Relaxed structures from a DFT study of an N vacancy near the interface of Al2O3 on GaN(0001)

They can include metastable forms and reference structures, such as a clean host or a free molecule. Learned potentials proposed many of the starting structures, and made any amorphous part.

A reaction's end (Al52Ga75H6N74O79, charge +1), relaxed in r2SCAN:
286
Lattice="11.4785 0 0 -0.4415 11.47 0 -0.3313 -0.3754 23.6772" pbc="T T T"
N 7.852 5.497 0.026
N 0.794 10.091 0.032
N 8.733 2.454 0.094
N 2.526 4.004 0.08
N 10.949 4.788 0.119
N 4.752 6.268 0.148
N 6.963 8.556 0.149
N 6.539 0.171 0.228
N 0.335 1.681 0.164
N 3.908 9.368 0.182
N 1.683 7.063 0.252
N 10.041 7.84 0.279
N 9.155 10.891 0.282
Ga 5.161 1.482 0.662
Ga 2.157 2.18 0.667
Ga 10.47 2.996 0.73
Ga 7.356 3.736 0.658
Ga 4.328 4.47 0.716
Ga 2.546 10.624 0.736
Ga 8.298 0.732 0.842
Ga 1.222 5.242 0.783
Ga 9.562 6.015 0.769
Ga 6.553 6.753 0.759
Ga 3.491 7.576 0.792
Ga 0.335 8.365 0.811
Ga 5.67 9.829 0.821
Ga 10.966 11.337 0.79
Ga 8.681 9.088 0.878
N 2.112 2.177 2.641
N 5.187 1.441 2.66
N 10.497 2.95 2.686
N 7.404 3.729 2.667
N 4.338 4.494 2.677
N 9.59 6.034 2.719
N 6.528 6.792 2.725
N 3.45 7.567 2.735
N 2.542 10.615 2.707
N 10.956 11.377 2.738
N 8.287 0.689 2.774
N 1.228 5.26 2.758
N 0.346 8.342 2.751
N 8.724 9.095 2.805
N 5.65 9.856 2.761
Ga 3.438 0.925 3.333
Ga 0.356 1.697 3.347
Ga 5.653 3.21 3.32
Ga 2.597 3.937 3.256
Ga 10.882 4.737 3.283
Ga 7.831 5.502 3.348
Ga 4.767 6.274 3.343
Ga 1.684 7.087 3.322
Ga 6.509 0.183 3.364
Ga 8.724 2.478 3.358
Ga 10.054 7.808 3.378
Ga 6.958 8.571 3.4
Ga 3.875 9.358 3.368
Ga 0.795 10.117 3.4
Ga 9.181 10.886 3.394
N 2.597 3.949 5.22
N 10.886 4.745 5.244
N 6.52 0.176 5.317
N 3.428 0.929 5.301
N 0.356 1.703 5.319
N 8.743 2.467 5.323
N 5.651 3.22 5.289
N 7.847 5.516 5.307
N 4.76 6.287 5.303
N 1.668 7.049 5.31
N 10.066 7.805 5.334
N 6.97 8.587 5.345
N 3.863 9.342 5.325
N 9.193 10.883 5.346
N 0.785 10.094 5.35
Ga 1.224 5.229 5.465
Ga 5.192 1.442 5.946
Ga 7.411 3.736 5.947
Ga 4.331 4.499 5.909
Ga 9.605 6.029 5.95
Ga 6.532 6.798 5.946
Ga -0.081 -0.085 5.996
Ga 8.291 0.676 5.961
Ga 2.122 2.196 5.967
Ga 10.5 2.964 5.969
Ga 3.438 7.555 5.964
Ga 0.339 8.312 6.001
Ga 8.748 9.094 5.972
Ga 5.634 9.864 5.96
Ga 2.547 10.62 5.976
H 0.893 3.946 6.889
H 1.052 4.554 7.358
N 8.302 0.671 7.915
N 5.178 1.45 7.895
N 7.421 3.742 7.9
N 4.315 4.517 7.863
N 9.616 6.023 7.912
N 6.543 6.816 7.892
N 3.396 7.545 7.909
N 8.775 9.091 7.924
N 5.625 9.872 7.907
N 2.533 10.632 7.925
N -0.056 -0.09 7.955
N 2.115 2.246 7.951
N 10.533 2.99 7.956
N 0.367 8.268 7.951
Ga 5.65 3.225 8.509
Ga 4.77 6.311 8.499
Ga 6.983 8.621 8.519
Ga 3.85 9.347 8.547
Ga 6.514 0.194 8.556
Ga 3.432 0.928 8.596
Ga 8.736 2.447 8.553
Ga 7.828 5.531 8.566
Ga 1.649 6.916 8.614
Ga 10.075 7.796 8.599
Ga 0.802 10.06 8.623
Ga 9.206 10.881 8.584
Ga 0.363 1.676 8.651
Ga 2.663 3.967 8.667
Ga 10.797 4.761 8.718
N 5.64 3.258 10.43
N 4.787 6.321 10.419
N 6.995 8.669 10.448
N 6.492 0.247 10.5
N 3.404 0.922 10.546
N 8.747 2.449 10.486
N 7.82 5.536 10.525
N 3.856 9.37 10.483
N 9.224 10.887 10.527
N 0.356 1.637 10.642
N 2.624 3.966 10.584
N 10.864 4.738 10.636
N 1.702 7.029 10.609
N 10.073 7.75 10.55
N 0.805 10.013 10.583
Ga 1.234 5.22 11.043
Ga 7.402 3.719 11.062
Ga 4.413 4.566 11.112
Ga 6.516 6.878 11.081
Ga 3.494 7.588 11.105
Ga 8.776 9.112 11.103
Ga 5.634 9.922 11.065
Ga 8.281 0.661 11.185
Ga 5.158 1.52 11.173
Ga 10.473 2.9 11.191
Ga 2.543 10.605 11.218
Ga 2.133 2.19 11.256
Ga 9.521 6.039 11.323
Ga 0.342 8.238 11.278
Ga -0.506 11.263 11.308
H 8.313 0.606 12.717
O 6.592 7.398 12.84
O 4.803 1.946 12.935
O 7.322 3.373 12.88
O 4.796 4.792 12.939
O 1.107 5.023 12.867
O 3.892 7.51 12.9
O 9.081 8.967 12.928
O 5.338 10.001 12.879
O 1.826 2.446 13.079
O 10.389 2.995 13.109
O -0.244 10.714 13.1
O 2.56 10.845 13.096
O 9.023 6.135 13.157
O 0.22 7.854 13.181
Al 8.144 7.686 13.684
Al 5.606 3.308 13.758
Al 0.498 3.597 13.823
Al 5.303 8.389 13.818
Al 8.715 2.906 13.911
Al 4.032 6.075 13.938
Al 4.17 10.897 13.941
Al 0.839 6.382 13.96
Al 10.573 9.209 14.086
Al 1.134 11.153 14.317
Al 2.826 2.41 14.567
O 8.647 1.328 14.758
O -0.295 5.234 14.839
O 2.431 6.205 14.775
Al 9.334 5.741 14.938
O 6.967 8.63 14.865
O 5.527 0.481 15.013
O 4.116 3.6 15.002
O 4.253 9.427 14.977
O 5.089 6.867 15.074
O 9.644 7.63 15.113
O 3.034 0.748 15.232
O 0.412 0.795 15.182
O 6.657 2.981 15.231
O 8.977 4.02 15.204
O 0.711 9.637 15.239
O 9.44 10.249 15.227
Al 10.139 0.506 15.379
O 1.349 3.16 15.39
Al 7.019 1.174 15.6
O 7.528 5.947 15.666
Al 7.958 9.649 15.959
Al 6.503 7.326 16.142
Al 7.457 4.226 16.304
Al 4.494 0.844 16.505
Al 2.419 6.5 16.523
Al -0.161 5.065 16.643
O 7.247 11.102 16.569
Al 0.612 1.976 16.653
Al 4.341 3.969 16.733
Al 4.069 9.164 16.667
O 10.317 1.439 16.856
O 0.743 6.497 16.908
O 2.583 8.225 16.853
Al 0.977 9.116 16.897
O 9.729 5.832 16.972
Al 9.62 7.618 17.033
O 7.968 8.278 17.095
O 6.138 1.449 17.212
O 3.801 2.373 17.276
O 5.916 4.53 17.374
O 3.228 5.219 17.424
O 5.325 8.062 17.358
O 10.769 8.909 17.441
O -0.03 3.556 17.524
O 3.973 10.759 17.464
O 8.496 3.827 17.786
Al 9.554 2.467 18.038
Al 7.137 0.381 18.089
O 1.506 1.403 18.131
O 1.556 9.866 18.48
Al 9.055 5.368 18.705
O 8.484 1.199 18.77
Al 3.279 2.322 18.962
O 9.696 7.231 19.013
Al 5.068 7.684 19.071
Al 10.266 9.31 19.122
Al 1.526 -0.016 19.215
Al 5.884 4.642 19.203
O 5.9 10.802 19.257
O -0.634 11.026 19.313
Al 0.3 3.471 19.396
O 2.122 3.683 19.356
Al 2.92 5.324 19.376
O 4.641 6.019 19.436
O 3.743 8.819 19.432
O 8.676 10.13 19.355
Al 4.087 10.66 19.361
O 10.556 2.2 19.515
O 10.697 4.963 19.47
O 1.67 6.649 19.461
O 3.39 0.611 19.605
Al 9.855 0.503 19.68
O 4.791 3.277 19.664
O 7.526 5.219 19.707
Al 1.941 8.452 19.652
Al -0.195 6.674 19.82
O 6.499 8.099 19.938
Al 7.107 9.694 19.865
O 0.113 8.511 20.083
O 1.576 -0.274 21.141
O 6.724 2.083 21.325
O 0.529 3.621 21.32
O 3.033 5.141 21.304
O 3.98 10.629 21.325
O 9.319 0.632 21.413
Al 5.232 2.936 21.537
O 5.799 4.767 21.522
O 2.037 8.655 21.474
O 3.399 2.29 21.557
O 8.954 3.86 21.578
Al 7.595 5.134 21.639
O 10.788 6.328 21.564
O 7.236 9.764 21.637
Al 3.166 0.46 21.667
O 8.018 6.922 21.725
O 4.83 7.649 21.741
O 10.022 9.271 21.736
Al 0.473 9.596 21.758
Al 8.338 2.132 21.88
Al 2.23 3.645 21.86
Al 10.6 4.526 21.902
Al 6.63 8.074 21.883
Al 4.477 5.902 21.958
Al 3.665 9.01 22.001
Al 9.625 7.535 22.129
Al 8.759 10.482 22.139
H -0.019 1.271 22.82
H 6.243 -0.235 22.884
H 1.345 6.709 22.908
N 3.097 0.505 23.644
N 5.265 2.858 23.637

A reaction's end (Al52Ga75H6N74O79, charge +1), relaxed in r2SCAN:
286
Lattice="11.4785 0 0 -0.4415 11.47 0 -0.3313 -0.3754 23.6772" pbc="T T T"
N 7.864 5.492 0.042
N 0.798 10.08 0.041
N 8.744 2.452 0.112
N 2.531 3.998 0.065
N 10.955 4.78 0.125
N 6.545 0.163 0.232
N 0.335 1.679 0.179
N 4.755 6.262 0.164
N 6.966 8.549 0.155
N 3.909 9.356 0.186
N 1.687 7.056 0.253
N 10.046 7.827 0.299
N 9.158 10.886 0.286
Ga 5.165 1.474 0.659
Ga 2.161 2.179 0.668
Ga 7.361 3.732 0.669
Ga 4.326 4.46 0.722
Ga 2.55 10.616 0.738
Ga 10.479 3.001 0.762
Ga 1.23 5.234 0.785
Ga 9.577 5.999 0.801
Ga 6.561 6.745 0.769
Ga 3.487 7.566 0.809
Ga 0.344 8.351 0.831
Ga 5.671 9.821 0.824
Ga 10.969 11.33 0.794
Ga 8.303 0.727 0.85
Ga 8.686 9.082 0.885
N 2.116 2.17 2.639
N 5.193 1.431 2.655
N 10.51 2.966 2.721
N 7.412 3.722 2.675
N 4.337 4.481 2.683
N 1.241 5.247 2.741
N 6.536 6.781 2.734
N 2.545 10.604 2.707
N 10.956 11.367 2.741
N 8.293 0.689 2.782
N 9.618 6.009 2.76
N 3.441 7.551 2.753
N 0.356 8.32 2.773
N 8.726 9.086 2.811
N 5.65 9.846 2.766
Ga 3.442 0.917 3.322
Ga 0.36 1.689 3.346
Ga 5.657 3.201 3.314
Ga 2.585 3.937 3.276
Ga 4.768 6.263 3.344
Ga 6.513 0.176 3.363
Ga 8.736 2.478 3.372
Ga 10.945 4.742 3.367
Ga 7.843 5.492 3.359
Ga 1.678 7.038 3.37
Ga 10.058 7.799 3.389
Ga 6.959 8.562 3.404
Ga 3.873 9.344 3.37
Ga 0.798 10.105 3.397
Ga 9.181 10.879 3.396
N 2.611 3.908 5.216
N 6.525 0.168 5.318
N 3.438 0.903 5.288
N 0.349 1.691 5.315
N 8.76 2.469 5.339
N 5.671 3.203 5.281
N 7.853 5.511 5.318
N 4.755 6.278 5.308
N 1.657 7.015 5.348
N 10.057 7.804 5.347
N 6.963 8.58 5.35
N 3.862 9.329 5.331
N 0.78 10.093 5.346
N 9.183 10.877 5.348
N 10.966 4.751 5.356
Ga 1.307 5.181 5.79
Ga 5.194 1.432 5.936
Ga 2.12 2.163 5.934
Ga 4.349 4.475 5.888
Ga 6.526 6.791 5.947
Ga 11.386 -0.088 5.986
Ga 8.291 0.678 5.963
Ga 10.524 2.968 5.988
Ga 7.419 3.731 5.952
Ga 9.61 6.026 5.969
Ga 3.422 7.544 5.955
Ga 0.333 8.312 5.985
Ga 8.736 9.092 5.977
Ga 5.63 9.86 5.957
Ga 2.543 10.608 5.967
H 1.718 4.819 7.41
N 4.363 4.496 7.843
N -0.103 -0.06 7.945
N 8.286 0.685 7.921
N 5.171 1.443 7.887
N 2.1 2.154 7.906
N 7.421 3.744 7.91
N 9.53 6.061 7.923
N 6.491 6.83 7.895
N 3.343 7.532 7.918
N 0.292 8.367 7.942
N 8.733 9.11 7.93
N 5.604 9.878 7.908
N 2.515 10.611 7.92
N 10.545 3.027 7.964
Ga 5.659 3.21 8.51
Ga 2.683 3.87 8.482
Ga 4.733 6.297 8.497
Ga 6.951 8.626 8.528
Ga 3.844 9.355 8.547
Ga 6.501 0.201 8.564
Ga 3.433 0.898 8.578
Ga 0.338 1.692 8.635
Ga 8.736 2.458 8.556
Ga 7.773 5.547 8.571
H 0.631 5.789 8.6
Ga 10.019 7.819 8.607
Ga 0.757 10.134 8.618
Ga 9.175 10.892 8.591
Ga 10.705 4.8 8.719
Ga 1.605 7.225 8.706
N 5.601 3.258 10.438
N 2.548 4.013 10.414
N 4.75 6.337 10.415
N 6.458 0.267 10.513
N 3.378 0.935 10.529
N 8.72 2.46 10.49
N 7.779 5.547 10.534
N 6.96 8.681 10.46
N 3.832 9.386 10.48
N 9.193 10.898 10.538
N 0.314 1.646 10.62
N 10.81 4.748 10.645
N 1.679 7.073 10.636
N 10.042 7.764 10.558
N 0.773 10.036 10.579
Ga 1.18 5.242 11.008
Ga 7.369 3.728 11.06
Ga 4.351 4.576 11.06
Ga 6.48 6.887 11.092
Ga 3.483 7.613 11.126
Ga 8.741 9.125 11.118
Ga 5.606 9.941 11.083
Ga 8.252 0.677 11.194
Ga 5.11 1.532 11.191
Ga 2.09 2.225 11.16
Ga 10.445 2.915 11.195
Ga 2.513 10.618 11.212
Ga 9.484 6.049 11.331
Ga 0.294 8.273 11.308
Ga -0.536 11.279 11.319
H 8.282 0.618 12.726
O 1.117 5.034 12.834
O 7.303 3.361 12.876
O 4.765 4.796 12.895
O 6.566 7.408 12.851
O 3.884 7.534 12.911
O 9.056 8.969 12.94
O 5.297 10.033 12.89
O 4.703 1.985 12.971
O 1.846 2.469 12.983
O 10.401 2.994 13.114
O -0.266 10.701 13.105
O 2.529 10.815 13.081
O 9.007 6.142 13.167
O 0.197 7.845 13.18
Al 8.121 7.686 13.696
Al 5.606 3.332 13.758
Al 0.541 3.585 13.795
Al 5.285 8.425 13.83
Al 8.717 2.915 13.913
Al 4.044 6.081 13.921
Al 0.85 6.382 13.948
Al 4.12 10.936 13.98
Al 10.549 9.197 14.109
Al 1.124 11.099 14.321
Al 2.93 2.37 14.417
O 8.671 1.336 14.76
O -0.265 5.239 14.844
O 2.444 6.195 14.751
Al 9.35 5.753 14.945
O 6.953 8.645 14.869
O 5.568 0.495 15.005
O 4.146 3.614 14.985
O 4.247 9.452 14.994
O 5.077 6.873 15.082
O 9.627 7.647 15.117
O 3.114 0.708 15.157
O 0.457 0.759 15.209
O 6.673 2.988 15.221
O 8.968 4.044 15.19
O 0.697 9.575 15.232
O 9.441 10.27 15.236
O 1.437 3.106 15.303
Al 10.175 0.527 15.384
Al 7.048 1.185 15.601
O 7.529 5.968 15.68
Al 7.959 9.662 15.956
Al 6.494 7.34 16.148
Al 7.452 4.242 16.294
Al 4.53 0.86 16.502
Al 2.465 6.529 16.488
Al 0.68 2.026 16.624
O 7.256 11.111 16.575
Al 4.324 3.972 16.719
Al -0.111 5.159 16.652
Al 4.09 9.194 16.686
O 10.357 1.553 16.806
O 0.752 6.667 16.808
O 2.64 8.231 16.853
Al 0.955 8.973 16.879
O 9.753 5.848 16.963
Al 9.589 7.63 17.051
O 7.95 8.297 17.101
O 6.165 1.469 17.214
O 3.813 2.371 17.269
O 5.906 4.531 17.362
O 3.195 5.218 17.407
O 5.335 8.078 17.369
O 10.733 8.919 17.443
O 0.144 3.649 17.489
O 4 10.786 17.479
O 8.505 3.843 17.771
Al 9.518 2.459 18.027
Al 7.135 0.376 18.092
O 1.534 1.413 18.123
O 1.538 9.825 18.455
Al 9.059 5.372 18.707
O 8.499 1.182 18.757
Al 3.29 2.312 18.959
O 9.677 7.217 19.013
Al 5.071 7.684 19.077
Al 10.282 9.34 19.12
Al 1.547 -0.033 19.181
Al 5.885 4.636 19.193
O 5.915 10.801 19.27
O -0.622 11.051 19.295
Al 0.325 3.491 19.363
O 2.155 3.679 19.385
O 10.709 4.972 19.442
Al 2.92 5.332 19.377
O 4.641 6.013 19.413
O 1.652 6.646 19.434
O 3.746 8.821 19.437
O 8.693 10.138 19.382
Al 4.104 10.659 19.38
O 10.564 2.229 19.465
O 3.395 0.597 19.605
Al 1.938 8.451 19.649
Al 9.876 0.524 19.687
O 4.814 3.26 19.664
O 7.527 5.207 19.706
Al -0.213 6.678 19.832
O 6.504 8.097 19.945
Al 7.122 9.688 19.873
O 0.102 8.509 20.086
O 1.583 -0.295 21.131
O 6.738 2.076 21.335
O 0.53 3.623 21.305
O 3.036 5.155 21.304
O 3.984 10.621 21.333
O 9.341 0.642 21.418
Al 5.243 2.929 21.54
O 5.801 4.766 21.531
O 2.037 8.636 21.473
O 3.41 2.282 21.554
O 8.96 3.856 21.58
Al 7.598 5.129 21.645
O 10.78 6.317 21.567
O 7.244 9.761 21.645
Al 3.164 0.452 21.669
O 8.02 6.917 21.732
O 4.834 7.64 21.741
Al 2.236 3.643 21.839
O 10.028 9.263 21.755
Al 0.477 9.586 21.768
Al 8.348 2.134 21.901
Al 10.606 4.514 21.916
Al 6.634 8.07 21.891
Al 4.479 5.896 21.979
Al 3.664 8.998 22.005
Al 9.625 7.527 22.149
Al 8.769 10.482 22.141
H -0.034 1.28 22.835
H 6.254 -0.247 22.888
H 1.353 6.711 22.909
N 3.098 0.497 23.643
N 5.272 2.853 23.641

A reaction's end (Al52Ga75H6N74O79, charge +1), relaxed in r2SCAN:
286
Lattice="11.4785 0 0 -0.4415 11.47 0 -0.3313 -0.3754 23.6772" pbc="T T T"
N 7.86 5.497 0.046
N 0.793 10.085 0.044
N 8.74 2.457 0.116
N 2.526 4.003 0.07
N 10.951 4.785 0.128
N 6.541 0.169 0.236
N 0.33 1.684 0.183
N 4.75 6.267 0.168
N 6.962 8.554 0.158
N 3.905 9.362 0.19
N 1.682 7.061 0.257
N 10.041 7.832 0.303
N 9.153 10.891 0.29
Ga 5.161 1.48 0.663
Ga 2.157 2.184 0.672
Ga 7.356 3.737 0.673
Ga 4.321 4.465 0.726
Ga 2.545 10.622 0.741
Ga 10.474 3.007 0.766
Ga 1.225 5.239 0.789
Ga 9.573 6.004 0.805
Ga 6.556 6.75 0.773
Ga 3.482 7.571 0.813
Ga 0.339 8.356 0.834
Ga 5.667 9.826 0.828
Ga 10.964 11.335 0.797
Ga 8.299 0.733 0.855
Ga 8.681 9.087 0.889
N 2.112 2.175 2.644
N 5.189 1.436 2.659
N 10.506 2.972 2.725
N 7.407 3.727 2.678
N 4.333 4.487 2.687
N 1.237 5.253 2.745
N 6.532 6.786 2.738
N 2.541 10.609 2.711
N 10.952 11.372 2.744
N 8.289 0.694 2.786
N 9.614 6.014 2.763
N 3.437 7.557 2.757
N 0.352 8.326 2.776
N 8.721 9.091 2.815
N 5.646 9.852 2.769
Ga 3.438 0.922 3.325
Ga 0.356 1.695 3.35
Ga 5.653 3.206 3.318
Ga 2.581 3.942 3.28
Ga 4.764 6.268 3.348
Ga 6.509 0.181 3.366
Ga 8.733 2.484 3.375
Ga 10.942 4.747 3.371
Ga 7.839 5.497 3.362
Ga 1.674 7.044 3.374
Ga 10.054 7.804 3.393
Ga 6.955 8.567 3.407
Ga 3.869 9.349 3.373
Ga 0.794 10.111 3.401
Ga 9.178 10.884 3.4
N 2.607 3.913 5.22
N 6.522 0.174 5.321
N 3.434 0.909 5.292
N 0.346 1.696 5.319
N 8.757 2.474 5.342
N 5.667 3.208 5.285
N 7.85 5.516 5.321
N 4.751 6.284 5.312
N 3.859 9.335 5.335
N 10.964 4.756 5.361
N 1.654 7.021 5.352
N 10.053 7.809 5.351
N 6.96 8.585 5.354
N 0.776 10.099 5.351
N 9.18 10.882 5.352
Ga 1.304 5.187 5.795
Ga 5.19 1.438 5.939
Ga 2.117 2.169 5.938
Ga 4.345 4.481 5.892
Ga 11.383 -0.082 5.99
Ga 8.288 0.684 5.965
Ga 10.52 2.973 5.992
Ga 7.416 3.736 5.955
Ga 9.607 6.031 5.973
Ga 6.522 6.796 5.95
Ga 3.418 7.55 5.959
Ga 0.33 8.318 5.989
Ga 8.733 9.097 5.98
Ga 5.627 9.865 5.96
Ga 2.54 10.614 5.971
H 1.721 4.83 7.414
N 4.359 4.502 7.847
N 8.283 0.69 7.923
N 5.168 1.449 7.891
N 2.096 2.161 7.91
N 7.418 3.749 7.913
N 9.528 6.067 7.927
N 6.488 6.834 7.899
N 3.34 7.537 7.922
N 0.289 8.372 7.946
N 8.73 9.116 7.934
N 5.601 9.883 7.911
N 2.512 10.618 7.924
N -0.104 -0.054 7.951
N 10.542 3.032 7.969
Ga 5.656 3.216 8.512
Ga 2.68 3.876 8.489
Ga 4.73 6.302 8.501
Ga 6.949 8.63 8.531
Ga 6.498 0.206 8.565
Ga 3.429 0.904 8.582
Ga 0.336 1.698 8.641
Ga 8.733 2.463 8.559
Ga 7.771 5.552 8.574
H 0.628 5.791 8.606
Ga 10.016 7.825 8.61
Ga 3.841 9.361 8.551
Ga 0.755 10.139 8.623
Ga 9.172 10.898 8.595
Ga 10.702 4.805 8.724
Ga 1.603 7.23 8.71
N 5.599 3.265 10.438
N 2.545 4.018 10.421
N 4.747 6.342 10.419
N 6.457 0.27 10.512
N 3.375 0.942 10.533
N 8.716 2.465 10.493
N 7.776 5.553 10.537
N 6.958 8.685 10.462
N 3.828 9.392 10.485
N 9.191 10.903 10.541
N 0.313 1.652 10.627
N 10.806 4.753 10.65
N 1.675 7.078 10.64
N 10.04 7.769 10.562
N 0.771 10.041 10.584
Ga 1.177 5.247 11.012
Ga 7.365 3.733 11.064
Ga 4.349 4.58 11.064
Ga 6.478 6.892 11.095
Ga 3.48 7.618 11.128
Ga 8.739 9.13 11.12
Ga 5.605 9.945 11.083
Ga 8.249 0.681 11.195
Ga 5.113 1.535 11.189
Ga 2.089 2.231 11.173
Ga 10.441 2.92 11.199
Ga 2.51 10.627 11.217
Ga 9.48 6.054 11.335
Ga 0.291 8.279 11.312
Ga -0.539 11.286 11.322
H 8.278 0.624 12.727
O 1.108 5.044 12.838
O 7.299 3.372 12.879
O 4.756 4.797 12.901
O 6.565 7.412 12.854
O 3.881 7.537 12.913
O 9.054 8.976 12.942
O 5.301 10.034 12.891
O 4.722 1.977 12.965
O 1.84 2.481 12.998
O 10.391 3.001 13.117
O -0.268 10.71 13.109
O 2.529 10.827 13.088
O 9.004 6.147 13.17
O 0.195 7.855 13.187
Al 8.119 7.692 13.699
Al 5.597 3.33 13.759
Al 0.525 3.599 13.801
Al 5.283 8.425 13.833
Al 8.708 2.92 13.917
Al 4.037 6.085 13.925
Al 0.842 6.39 13.955
Al 4.125 10.936 13.974
Al 10.547 9.207 14.112
Al 1.121 11.116 14.327
Al 2.898 2.386 14.45
O 8.658 1.341 14.762
O -0.275 5.241 14.844
O 2.438 6.201 14.756
Al 9.341 5.757 14.949
O 6.95 8.648 14.873
O 5.552 0.499 15.013
O 4.134 3.614 14.99
O 4.244 9.455 14.993
O 5.074 6.876 15.083
O 9.624 7.651 15.121
O 3.089 0.725 15.174
O 0.441 0.773 15.208
O 6.663 2.993 15.224
O 8.962 4.047 15.195
O 0.692 9.593 15.238
O 9.434 10.275 15.24
O 1.412 3.123 15.318
Al 10.161 0.532 15.386
Al 7.035 1.189 15.605
O 7.524 5.971 15.683
Al 7.952 9.666 15.961
Al 6.49 7.343 16.151
Al 7.445 4.245 16.298
Al 4.514 0.864 16.507
Al 2.453 6.531 16.494
Al 0.661 2.026 16.634
O 7.245 11.115 16.577
Al 4.32 3.977 16.725
Al -0.122 5.152 16.653
Al 4.082 9.197 16.685
O 10.341 1.548 16.816
O 0.744 6.652 16.817
O 2.626 8.237 16.853
Al 0.953 9.001 16.886
O 9.745 5.851 16.967
Al 9.589 7.633 17.052
O 7.947 8.3 17.105
O 6.153 1.473 17.218
O 3.804 2.378 17.276
O 5.9 4.536 17.367
O 3.192 5.224 17.411
O 5.328 8.081 17.37
O 10.732 8.924 17.448
O 0.119 3.644 17.499
O 3.989 10.787 17.48
O 8.496 3.847 17.777
Al 9.511 2.464 18.035
Al 7.126 0.381 18.095
O 1.52 1.416 18.128
O 1.534 9.835 18.463
Al 9.053 5.376 18.711
O 8.488 1.187 18.764
Al 3.287 2.32 18.968
O 9.674 7.223 19.016
Al 5.065 7.689 19.08
Al 10.273 9.341 19.125
Al 1.538 -0.025 19.189
Al 5.88 4.642 19.198
O 5.905 10.805 19.271
O -0.63 11.053 19.302
Al 0.316 3.492 19.371
O 2.146 3.684 19.386
Al 2.914 5.337 19.38
O 4.635 6.019 19.418
O 1.647 6.652 19.439
O 3.739 8.825 19.439
O 8.684 10.141 19.383
Al 4.094 10.663 19.381
O 10.554 2.23 19.475
O 10.701 4.975 19.451
O 3.388 0.603 19.607
Al 9.866 0.525 19.691
O 4.808 3.267 19.669
O 7.522 5.214 19.71
Al 1.932 8.456 19.654
Al -0.217 6.682 19.835
O 6.497 8.101 19.947
Al 7.114 9.694 19.876
O 0.097 8.515 20.091
O 1.577 -0.288 21.137
O 6.732 2.082 21.34
O 0.524 3.627 21.31
O 3.03 5.159 21.308
O 3.977 10.626 21.335
O 9.333 0.645 21.422
Al 5.238 2.935 21.546
O 5.796 4.772 21.535
O 2.032 8.643 21.477
O 3.404 2.287 21.556
O 8.954 3.862 21.585
Al 7.593 5.135 21.649
O 10.776 6.323 21.572
O 7.236 9.766 21.648
Al 3.159 0.458 21.673
O 8.015 6.923 21.736
O 4.828 7.646 21.745
Al 2.23 3.648 21.845
O 10.021 9.268 21.759
Al 0.471 9.592 21.772
Al 8.343 2.138 21.904
Al 10.601 4.521 21.919
Al 6.628 8.075 21.894
Al 4.474 5.901 21.982
Al 3.659 9.004 22.01
Al 8.761 10.486 22.146
Al 9.62 7.532 22.153
H -0.038 1.285 22.839
H 6.252 -0.241 22.892
H 1.348 6.717 22.913
N 3.094 0.503 23.647
N 5.267 2.858 23.644
